Relaxed structures from a DFT study of interstitial H at the threading screw (c-type) dislocation in GaN (P63mc)

They can include metastable forms and reference structures, such as a clean host or a free molecule. Learned potentials proposed many of the starting structures, and made any amorphous part.

The defect in the dipole's cell (Ga336HN336, net moment 1 μB), relaxed in r2SCAN:
673
Lattice="17.5781 -19.2567 2.5678 20.6375 19.2567 -2.5087 0 0 10.3674" pbc="T T T"
N 15.402 13.279 -1.377
N 16.973 10.527 -1.332
N 23.314 10.565 -1.304
N 24.901 13.327 -1.29
N 20.143 10.55 -1.24
N 18.559 13.306 -1.179
N 21.73 13.322 -1.156
N 23.305 16.09 -0.986
Ga 13.748 8.697 -0.911
Ga 26.52 8.727 -0.89
N 20.138 16.077 -0.938
Ga 15.354 11.438 -0.788
Ga 15.339 5.949 -0.658
Ga 24.909 5.995 -0.685
Ga 16.941 8.697 -0.679
Ga 23.325 8.73 -0.67
Ga 24.928 11.475 -0.732
Ga 20.134 8.715 -0.597
Ga 18.541 11.453 -0.611
Ga 21.733 11.469 -0.594
Ga 16.951 14.195 -0.556
Ga 18.536 5.961 -0.511
Ga 21.726 5.977 -0.518
Ga 20.138 14.208 -0.451
Ga 23.329 14.219 -0.506
Ga 23.31 3.238 -0.36
Ga 16.944 3.212 -0.331
Ga 20.132 3.223 -0.287
N 4.253 3.243 -0.249
Ga 18.548 16.951 -0.226
Ga 21.722 16.963 -0.217
Ga 12.194 0.462 0.018
Ga 15.375 0.466 -0.013
Ga 18.553 0.468 -0.005
Ga 21.716 0.479 -0.003
N 32.798 3.195 0.021
N 7.497 3.233 0.058
N 9.265 0.389 0.233
Ga 2.639 2.289 0.235
Ga 23.374 -2.271 0.364
Ga 5.832 2.288 0.354
Ga 34.46 2.259 0.399
N 28.291 -3.159 0.513
Ga 13.82 -2.286 0.477
N 9.052 5.953 0.503
N 31.223 5.956 0.477
Ga 26.572 -2.256 0.608
Ga 31.228 2.242 0.699
N 29.553 3.2 0.659
N 10.618 8.707 0.699
N 29.657 8.73 0.733
Ga 24.975 -5.021 0.779
N 8.949 -3.149 0.775
N 10.738 3.217 0.807
N 7.432 -5.929 0.918
Ga 12.241 -5.027 0.905
Ga 10.633 -2.245 0.936
Ga 9.051 2.387 0.872
Ga 7.394 5.034 0.873
Ga 32.866 5.01 0.853
N 28.058 5.975 0.926
N 12.218 5.948 0.973
N 13.789 8.699 1.044
Ga 10.649 -7.775 1.139
Ga 26.568 -7.779 1.083
N 26.483 8.737 1.066
Ga 28.158 -4.998 1.2
N 31.46 -3.22 1.178
Ga 8.984 7.781 1.151
N 15.393 11.434 1.165
N 24.899 11.499 1.224
N 5.82 -3.166 1.317
N 26.411 3.276 1.321
Ga 29.698 5.018 1.313
N 15.365 5.922 1.299
N 24.87 5.994 1.268
N 16.961 8.686 1.274
N 23.301 8.736 1.284
N 18.553 11.464 1.342
Ga 9.064 -4.987 1.361
N 13.793 3.139 1.436
Ga 10.58 5.026 1.391
N 18.542 5.935 1.443
N 21.713 5.957 1.436
N 20.132 8.71 1.356
N 21.722 11.485 1.359
N 16.98 14.22 1.399
N 23.312 14.253 1.449
Ga 7.479 -7.774 1.496
Ga 29.739 -7.792 1.457
N 34.559 -3.187 1.54
Ga 12.16 7.789 1.54
Ga 28.114 7.809 1.542
N 20.141 14.237 1.503
Ga 29.855 -2.283 1.615
N 27.738 0.566 1.551
N 16.959 3.168 1.626
N 23.293 3.2 1.594
Ga 31.356 -5.07 1.71
N 7.168 -0.373 1.663
N 20.132 3.184 1.668
Ga 13.753 10.537 1.655
Ga 26.523 10.569 1.715
N 18.553 16.991 1.729
N 21.72 17.002 1.738
Ga 5.881 -5.033 1.785
N 4.178 -0.392 1.808
H 29.273 0.129 1.806
Ga 28.011 2.363 1.844
Ga 26.495 5.113 1.813
Ga 15.342 7.783 1.842
Ga 24.916 7.834 1.845
Ga 7.402 -2.254 1.889
N 1.054 -0.412 1.859
N 33.046 -0.395 1.886
N 36.137 -0.42 1.93
N 15.4 0.395 1.943
N 24.851 0.423 1.912
Ga 13.746 5.028 1.868
Ga 16.952 10.522 1.9
Ga 23.33 10.568 1.927
Ga 15.376 13.245 1.859
Ga 24.932 13.319 1.938
N 12.245 0.291 1.973
N 18.562 0.419 1.95
N 21.72 0.428 1.951
Ga 18.54 7.79 1.997
Ga 21.731 7.81 1.998
Ga 20.139 10.548 1.991
N 30.11 -0.428 2.073
Ga 12.224 2.22 2.052
Ga 16.942 5.042 2.095
Ga 23.32 5.071 2.072
Ga 18.548 13.285 2.052
Ga 21.737 13.304 2.074
Ga 4.259 -2.28 2.191
N 20.19 -2.33 2.249
Ga 32.961 -2.304 2.183
Ga 24.9 2.325 2.243
N 2.63 2.353 2.191
Ga 20.134 5.053 2.156
Ga 23.329 16.057 2.242
N 15.399 -16.033 2.314
N 18.616 -16.022 2.255
N 17.005 -2.34 2.271
N 23.383 -2.329 2.322
Ga 8.808 0.345 2.307
Ga 15.371 2.288 2.313
N 5.811 2.381 2.303
Ga 20.136 16.04 2.292
N 13.83 -2.363 2.429
Ga 18.548 2.3 2.388
Ga 21.727 2.31 2.379
N 34.472 2.343 2.359
N 17.002 -13.292 2.505
N 20.214 -13.284 2.511
N 18.605 -5.076 2.478
N 21.801 -5.07 2.525
N 18.607 -10.552 2.605
N 17.006 -7.818 2.627
N 20.208 -7.811 2.613
N 15.412 -5.085 2.579
N 26.608 -2.323 2.576
Ga 2.622 0.463 2.594
Ga 5.727 0.475 2.586
N 13.787 -13.3 2.658
N 23.426 -13.287 2.691
N 15.4 -10.559 2.684
N 21.814 -10.546 2.683
N 24.999 -5.054 2.734
Ga 13.837 -0.461 2.749
Ga 16.988 -0.456 2.693
Ga 20.149 -0.449 2.69
Ga 23.303 -0.437 2.704
Ga 26.477 -0.388 2.678
Ga 34.585 0.442 2.709
Ga 37.7 0.455 2.677
N 31.276 2.396 2.663
Ga 17.022 -16.974 2.809
N 13.809 -7.822 2.793
N 23.409 -7.802 2.753
Ga 31.604 0.528 2.767
N 8.966 2.272 2.828
N 7.424 5.063 2.827
N 32.856 5.083 2.808
N 12.197 -10.546 2.91
N 25.015 -10.55 2.917
N 12.229 -5.094 2.857
N 10.678 -2.423 2.896
N 26.597 -7.8 3.039
Ga 18.603 -3.207 2.969
Ga 21.783 -3.197 3.001
Ga 4.21 3.216 2.978
Ga 15.418 -14.23 3.13
Ga 18.61 -14.221 3.062
Ga 21.796 -14.219 3.148
N 10.609 -7.775 3.096
Ga 15.436 -3.215 3.061
Ga 10.716 -0.537 3.106
N 9.031 7.771 3.109
Ga 17.015 -11.474 3.238
Ga 20.201 -11.466 3.24
Ga 17.021 -5.966 3.199
Ga 20.2 -5.956 3.176
N 28.185 -5.071 3.154
Ga 24.977 -3.164 3.165
Ga 32.902 3.211 3.238
Ga 15.427 -8.726 3.34
Ga 18.61 -8.716 3.254
Ga 21.794 -8.708 3.321
Ga 23.382 -5.943 3.305
N 9.011 -4.993 3.322
Ga 7.381 3.182 3.272
N 29.639 5.022 3.272
Ga 13.825 -11.477 3.388
Ga 23.384 -11.466 3.402
N 29.783 -7.796 3.413
Ga 13.849 -5.98 3.38
Ga 12.299 -3.244 3.361
N 10.626 4.973 3.353
Ga 24.97 -8.711 3.538
N 7.435 -7.755 3.454
N 29.897 -2.569 3.543
N 12.202 7.756 3.498
N 28.069 7.793 3.5
Ga 12.237 -8.712 3.568
Ga 26.543 -5.955 3.608
N 13.788 10.533 3.611
Ga 10.648 -11.475 3.681
Ga 10.654 -5.938 3.724
N 31.425 -5.106 3.659
N 5.847 -4.98 3.743
Ga 28.153 -3.242 3.717
Ga 8.979 5.929 3.728
Ga 31.291 5.939 3.701
N 26.489 10.564 3.67
N 7.431 -2.171 3.848
N 27.964 2.279 3.796
N 13.792 4.987 3.826
N 26.454 5.061 3.768
N 15.373 7.766 3.798
N 24.89 7.813 3.799
N 15.377 13.305 3.811
Ga 9.064 -8.697 3.9
Ga 28.146 -8.711 3.875
Ga 29.652 3.19 3.867
Ga 10.571 8.703 3.926
N 16.965 10.537 3.853
N 20.138 10.554 3.945
N 23.312 10.567 3.881
N 24.898 13.328 3.894
Ga 29.742 -5.965 4.046
Ga 9.081 -3.167 3.98
Ga 29.797 -0.709 4.042
N 12.238 2.177 3.998
Ga 10.564 3.14 4
N 16.96 5.013 4.049
N 23.298 5.045 4.026
N 18.549 7.781 3.95
N 21.721 7.799 3.951
Ga 29.703 8.716 3.961
N 18.548 13.314 4.006
N 21.724 13.326 4.029
Ga 7.48 -5.932 4.146
N 32.98 -2.278 4.134
N 4.26 -2.232 4.147
N 20.132 5.029 4.109
N 24.863 2.29 4.199
Ga 12.151 5.934 4.2
Ga 28.11 5.966 4.155
N 20.121 16.084 4.247
N 23.298 16.092 4.198
N 15.376 2.246 4.267
N 18.548 2.264 4.343
N 21.716 2.276 4.333
Ga 13.747 8.701 4.272
Ga 26.521 8.726 4.293
Ga 31.387 -3.327 4.436
Ga 15.344 11.453 4.395
Ga 5.901 -3.177 4.542
N 2.656 0.503 4.546
N 5.855 0.537 4.518
Ga 26.491 3.262 4.547
Ga 15.339 5.951 4.526
Ga 24.912 5.995 4.501
Ga 16.938 8.703 4.504
Ga 23.324 8.732 4.516
Ga 24.927 11.475 4.452
N 16.965 -0.494 4.647
N 20.142 -0.486 4.644
N 37.692 0.492 4.631
Ga 20.132 8.718 4.587
Ga 18.536 11.459 4.573
Ga 21.73 11.472 4.59
Ga 16.936 14.207 4.627
N 13.77 -0.511 4.705
N 23.294 -0.482 4.657
N 26.399 -0.462 4.66
N 31.353 0.412 4.72
N 34.524 0.478 4.665
Ga 13.738 3.201 4.659
Ga 18.535 5.964 4.672
Ga 21.725 5.98 4.666
Ga 20.13 14.212 4.733
Ga 23.325 14.221 4.679
N 17.023 -16.916 4.766
Ga 34.53 -3.235 4.764
Ga 28.035 0.488 4.83
Ga 23.314 3.245 4.82
N 18.59 -3.231 4.924
Ga 7.51 -0.404 4.902
N 4.255 3.243 4.935
Ga 16.945 3.213 4.853
Ga 20.133 3.225 4.896
N 18.61 -14.172 5.017
N 15.386 -3.237 5.017
N 21.792 -3.226 4.958
Ga 4.267 -0.449 5.043
Ga 18.523 16.954 4.96
Ga 21.711 16.964 4.967
N 15.412 -14.177 5.085
N 21.805 -14.164 5.101
N 20.206 -5.966 5.13
N 25.003 -3.219 5.127
Ga 1.073 -0.462 5.091
Ga 32.933 -0.515 5.133
N 10.463 -0.407 5.086
Ga 24.866 0.519 5.128
N 17.007 -11.442 5.191
N 20.21 -11.437 5.193
N 18.608 -8.705 5.207
N 17 -5.971 5.153
Ga 36.113 -0.479 5.167
Ga 12.194 0.462 5.202
Ga 15.376 0.466 5.171
Ga 18.554 0.47 5.18
Ga 21.722 0.482 5.181
N 7.498 3.233 5.243
N 32.826 3.21 5.198
N 13.805 -11.444 5.343
N 15.403 -8.708 5.294
N 21.813 -8.703 5.275
N 13.792 -5.968 5.336
N 23.415 -5.963 5.262
N 12.163 -3.21 5.324
N 23.412 -11.446 5.357
N 9.264 0.389 5.418
Ga 2.642 2.29 5.419
Ga 15.438 -16.054 5.54
Ga 18.615 -16.046 5.483
N 12.197 -8.707 5.525
N 25.015 -8.714 5.495
Ga 16.999 -2.287 5.5
Ga 20.183 -2.281 5.477
Ga 23.369 -2.264 5.547
Ga 5.833 2.288 5.538
N 10.607 -11.469 5.638
N 26.615 -5.954 5.569
Ga 34.475 2.261 5.58
Ga 17.018 -13.3 5.735
Ga 20.199 -13.293 5.741
N 10.589 -5.939 5.684
Ga 18.605 -5.038 5.708
N 28.237 -3.169 5.681
Ga 13.82 -2.286 5.661
N 9.053 5.954 5.687
N 31.232 5.955 5.661
Ga 18.608 -10.544 5.836
N 28.196 -8.723 5.832
Ga 20.201 -7.788 5.843
Ga 15.421 -5.042 5.81
Ga 21.791 -5.03 5.755
Ga 26.547 -2.244 5.764
Ga 31.275 2.22 5.833
N 29.599 3.19 5.825
Ga 13.838 -13.3 5.885
Ga 23.38 -13.298 5.918
Ga 15.424 -10.549 5.914
Ga 21.793 -10.541 5.913
N 9.02 -8.703 5.856
Ga 17.016 -7.794 5.858
N 10.619 8.709 5.883
N 29.657 8.725 5.918
Ga 13.83 -7.796 6.023
Ga 23.387 -7.784 5.982
N 29.785 -5.947 6.005
Ga 24.972 -5.015 5.963
N 8.948 -3.149 5.959
N 10.739 3.217 5.991
Ga 32.875 5.01 6.04
Ga 12.237 -10.55 6.137
Ga 24.978 -10.55 6.145
N 7.431 -5.928 6.102
Ga 12.241 -5.026 6.089
Ga 10.633 -2.245 6.12
Ga 9.052 2.386 6.056
Ga 7.395 5.035 6.057
N 28.07 5.956 6.111
N 12.219 5.948 6.157
N 13.79 8.7 6.227
N 26.487 8.728 6.249
Ga 10.649 -7.774 6.323
Ga 26.564 -7.779 6.267
Ga 8.985 7.783 6.335
N 15.39 11.443 6.347
Ga 28.141 -4.993 6.38
N 31.36 -3.154 6.375
N 24.901 11.495 6.407
Ga 9.064 -4.987 6.545
N 5.817 -3.166 6.501
N 26.481 3.179 6.505
Ga 29.715 5.003 6.492
N 15.367 5.923 6.482
N 24.895 5.96 6.455
N 16.961 8.688 6.458
N 20.135 8.708 6.54
N 23.31 8.724 6.469
N 18.553 11.465 6.526
N 21.725 11.481 6.543
Ga 29.735 -7.786 6.638
N 13.795 3.139 6.62
Ga 10.581 5.026 6.575
N 18.545 5.934 6.627
N 21.723 5.95 6.62
N 16.98 14.227 6.581
N 23.313 14.252 6.633
Ga 7.479 -7.773 6.681
N 34.52 -3.17 6.722
Ga 29.704 -2.2 6.745
Ga 12.161 7.789 6.724
Ga 28.116 7.796 6.724
N 20.141 14.237 6.686
N 7.165 -0.373 6.847
N 28.207 0.362 6.847
N 16.963 3.167 6.81
N 23.32 3.185 6.779
Ga 13.755 10.537 6.839
Ga 31.32 -5.036 6.888
N 20.142 3.18 6.852
Ga 26.524 10.562 6.898
N 18.555 16.994 6.912
N 21.721 17.002 6.921
Ga 5.879 -5.032 6.969
N 1.034 -0.411 7.045
N 4.171 -0.391 6.993
Ga 28.116 2.297 6.982
Ga 26.523 5.058 6.985
Ga 15.344 7.783 7.026
Ga 24.927 7.813 7.027
Ga 15.373 13.256 7.039
Ga 7.399 -2.254 7.073
N 32.896 -0.384 7.096
N 36.082 -0.415 7.122
N 15.405 0.395 7.127
N 18.574 0.418 7.135
N 21.752 0.424 7.136
N 24.936 0.415 7.089
Ga 13.747 5.029 7.052
Ga 16.951 10.526 7.082
Ga 23.334 10.561 7.11
Ga 24.933 13.316 7.121
N 12.247 0.291 7.157
Ga 12.226 2.22 7.236
Ga 18.541 7.79 7.181
Ga 21.735 7.805 7.182
Ga 20.14 10.546 7.175
Ga 18.547 13.286 7.235
N 29.448 -0.278 7.285
Ga 16.944 5.042 7.278
Ga 20.138 5.051 7.339
Ga 23.33 5.059 7.256
Ga 21.738 13.302 7.257
N 18.62 -16.021 7.439
Ga 4.254 -2.28 7.375
N 20.198 -2.33 7.433
Ga 32.906 -2.301 7.371
Ga 24.927 2.311 7.441
N 2.625 2.352 7.375
Ga 23.33 16.056 7.425
N 15.41 -16.029 7.497
N 17.008 -2.34 7.454
N 23.403 -2.329 7.506
Ga 8.806 0.345 7.492
Ga 15.374 2.287 7.497
N 34.451 2.34 7.539
N 5.809 2.381 7.487
Ga 20.137 16.041 7.475
N 13.832 -2.363 7.612
Ga 18.554 2.299 7.572
Ga 21.739 2.308 7.563
N 17.005 -13.29 7.689
N 20.216 -13.283 7.695
N 18.607 -5.075 7.662
N 21.806 -5.067 7.709
N 26.636 -2.37 7.738
N 13.793 -13.296 7.842
N 18.608 -10.55 7.789
N 17.007 -7.817 7.811
N 20.21 -7.809 7.797
N 15.414 -5.084 7.763
Ga 26.517 -0.456 7.844
Ga 2.611 0.463 7.778
Ga 5.722 0.475 7.769
N 31.238 2.405 7.831
N 23.428 -13.286 7.876
N 15.402 -10.557 7.868
N 21.816 -10.545 7.867
N 23.411 -7.801 7.937
N 25.005 -5.054 7.919
Ga 13.839 -0.461 7.932
Ga 16.995 -0.456 7.876
Ga 20.166 -0.448 7.873
Ga 23.345 -0.438 7.886
Ga 34.502 0.442 7.893
Ga 31.382 0.534 7.895
Ga 37.669 0.453 7.86
Ga 17.028 -16.973 7.994
N 13.809 -7.821 7.976
N 12.23 -5.094 8.041
N 8.965 2.271 8.012
N 7.423 5.063 8.01
N 32.847 5.068 7.998
N 12.198 -10.545 8.093
N 25.017 -10.546 8.101
N 10.678 -2.423 8.079
Ga 18.612 -14.22 8.246
N 26.603 -7.792 8.224
Ga 15.438 -3.214 8.245
Ga 18.608 -3.205 8.153
Ga 21.794 -3.193 8.185
Ga 4.207 3.214 8.161
Ga 15.422 -14.229 8.315
Ga 21.797 -14.218 8.332
N 10.609 -7.776 8.28
N 28.207 -5.052 8.343
Ga 10.716 -0.537 8.289
N 9.031 7.77 8.293
Ga 17.017 -11.473 8.422
Ga 20.203 -11.465 8.424
Ga 18.611 -8.714 8.438
Ga 17.023 -5.965 8.383
Ga 20.203 -5.954 8.36
Ga 24.995 -3.168 8.36
Ga 32.876 3.19 8.424
Ga 15.428 -8.725 8.524
Ga 21.795 -8.707 8.505
Ga 23.386 -5.943 8.489
N 9.011 -4.994 8.506
Ga 12.3 -3.244 8.544
Ga 7.379 3.182 8.455
N 10.625 4.973 8.537
N 29.629 5.018 8.457
Ga 13.827 -11.476 8.572
Ga 23.385 -11.464 8.586
N 7.435 -7.758 8.638
N 29.786 -7.793 8.596
Ga 13.85 -5.979 8.564
Ga 24.974 -8.707 8.722
N 29.93 -2.433 8.721
N 12.202 7.754 8.682
N 28.068 7.793 8.681
Ga 12.237 -8.712 8.752
Ga 26.556 -5.944 8.792
N 31.415 -5.078 8.837
N 13.792 10.527 8.795
Ga 10.65 -11.477 8.864
Ga 10.654 -5.939 8.908
N 5.848 -4.982 8.927
Ga 28.195 -3.229 8.909
N 27.943 2.256 8.947
N 26.454 5.051 8.939
Ga 8.979 5.929 8.911
Ga 31.285 5.935 8.886
N 26.489 10.563 8.853
N 7.432 -2.172 9.031
N 13.791 4.987 9.009
N 15.374 7.764 8.981
N 24.892 7.808 8.98
Ga 9.064 -8.701 9.083
Ga 28.149 -8.71 9.058
Ga 29.626 3.199 9.073
N 18.552 7.777 9.133
N 21.723 7.794 9.134
Ga 10.571 8.702 9.11
Ga 29.702 8.715 9.144
Ga 29.751 -5.968 9.236
Ga 9.081 -3.168 9.163
N 12.238 2.177 9.181
Ga 10.563 3.139 9.183
N 16.961 5.012 9.233
N 23.299 5.037 9.209
Ga 7.48 -5.934 9.329
N 32.994 -2.265 9.316
N 4.26 -2.233 9.33
N 20.133 5.026 9.292
Ga 28.103 5.97 9.338
Ga 29.707 -0.66 9.355
N 24.862 2.27 9.393
Ga 12.151 5.933 9.384
N 15.375 2.246 9.451
N 18.547 2.263 9.526
N 21.713 2.272 9.516
Ga 31.401 -3.302 9.612
Ga 5.901 -3.178 9.725
N 2.653 0.503 9.729
N 5.854 0.537 9.701
Ga 26.472 3.275 9.741
N 26.341 -0.551 9.767
N 16.964 -0.495 9.83
N 20.138 -0.488 9.825
N 23.284 -0.491 9.835
N 34.499 0.485 9.838
N 37.683 0.493 9.812
Ga 13.737 3.2 9.843
N 17.013 -16.917 9.95
N 13.769 -0.512 9.888
N 31.279 0.4 9.853
Ga 34.534 -3.232 9.952
N 18.59 -3.232 10.108
N 21.795 -3.229 10.141
Ga 7.51 -0.404 10.085
Ga 27.827 0.589 10.075
N 18.607 -14.175 10.201
N 15.386 -3.237 10.201
Ga 4.266 -0.449 10.226
N 15.407 -14.183 10.27
N 21.804 -14.165 10.285
N 17 -5.972 10.337
N 20.207 -5.967 10.314
N 25.017 -3.225 10.323
Ga 1.068 -0.461 10.272
Ga 32.901 -0.504 10.298
Ga 36.098 -0.474 10.343
N 10.464 -0.407 10.269
Ga 24.855 0.491 10.328
N 17.006 -11.445 10.375
N 20.209 -11.438 10.377
N 18.607 -8.706 10.391
N 23.416 -5.965 10.446
N 13.802 -11.45 10.527
N 23.412 -11.446 10.54
N 15.402 -8.711 10.478
N 21.814 -8.704 10.459
N 13.792 -5.969 10.52
N 12.164 -3.211 10.508
Ga 15.423 -16.061 10.724
Ga 18.608 -16.049 10.667
N 12.197 -8.709 10.709
N 25.017 -8.713 10.679
Ga 16.999 -2.287 10.683
Ga 20.185 -2.283 10.661
N 10.605 -11.473 10.822
N 26.626 -5.95 10.752
Ga 17.014 -13.304 10.918
Ga 20.197 -13.295 10.924
N 10.59 -5.94 10.867
Ga 18.605 -5.039 10.891
Ga 21.792 -5.032 10.938
Ga 18.607 -10.546 11.019
N 9.02 -8.704 11.039
N 28.199 -8.724 11.016
Ga 17.015 -7.795 11.041
Ga 20.201 -7.789 11.027
Ga 15.421 -5.043 10.993
Ga 13.831 -13.308 11.068
Ga 23.379 -13.299 11.102
Ga 15.422 -10.552 11.097
Ga 21.793 -10.542 11.096
Ga 13.83 -7.797 11.207
Ga 23.388 -7.786 11.166
N 29.801 -5.955 11.193
Ga 12.236 -10.553 11.32
Ga 24.979 -10.55 11.328
